Relaxed surfaces of Mn8Sb5Sn3Ca4Na4 (P4mm)

Miller indices refer to the conventional cell with roughly a = 6.3 Å, c = 15.0 Å. A slab's termination, or an adsorbate's site, needn't be the most stable one. Unless it was free, the lattice is the bulk crystal's, which may come from another functional.

A (001) slab (4 Ca, 8 Mn, 4 Na, 5 Sb and 3 Sn atoms), relaxed in r2SCAN with the first 8 atoms held:
24
Lattice="6.3139 0 0 0 6.3139 0 0 0 27.688" pbc="T T F"
Sb 0 0 11.81
Sn 3.157 3.157 11.879
Ca 3.157 0 12.626
Ca 0 3.157 12.626
Ca 0 0 15.18
Ca 3.157 3.157 15.177
Sn 3.157 0 15.911
Sn 0 3.157 15.911
Na 3.157 3.157 7.636
Na 0 0 7.674
Sb 3.157 0 8.472
Sb 0 3.157 8.472
Mn 1.614 1.614 10.115
Mn 4.7 1.614 10.116
Mn 1.614 4.7 10.116
Mn 4.7 4.7 10.115
Mn 1.58 1.58 17.626
Mn 4.734 1.58 17.626
Mn 1.58 4.734 17.626
Mn 4.734 4.734 17.626
Sb 0 0 19.281
Sb 3.157 3.157 19.286
Na 3.157 0 20.087
Na 0 3.157 20.087
